Relaxed structures: AgIn with Fe on 2 of 10 Ag sites

The cell and atoms relaxed within their starting symmetry. The learned potential PET-MAD chose the sites of any additives.

The crystal (Ag8Fe2In10), relaxed in r2SCAN:
{"group": "P-1", "cell": {"a": 7.333, "b": 7.614, "c": 8.155, "alpha": 106.58, "beta": 98.7, "gamma": 106.9}, "sites": [["Ag", "2i", 0.0571, 0.7873, 0.2436], ["Ag", "2i", 0.188, 0.7369, 0.8664], ["Ag", "2i", 0.3057, 0.3488, 0.3731], ["Ag", "2i", 0.4338, 0.7898, 0.4226], ["Fe", "2i", 0.3665, 0.2114, 0.9546], ["In", "1a", 0, 0, 0], ["In", "1g", 0, 0.5, 0.5], ["In", "2i", 0.1593, 0.9625, 0.6178], ["In", "2i", 0.2104, 0.4937, 0.0895], ["In", "2i", 0.3593, 0.4528, 0.7477], ["In", "2i", 0.437, 0.037, 0.1973]]}
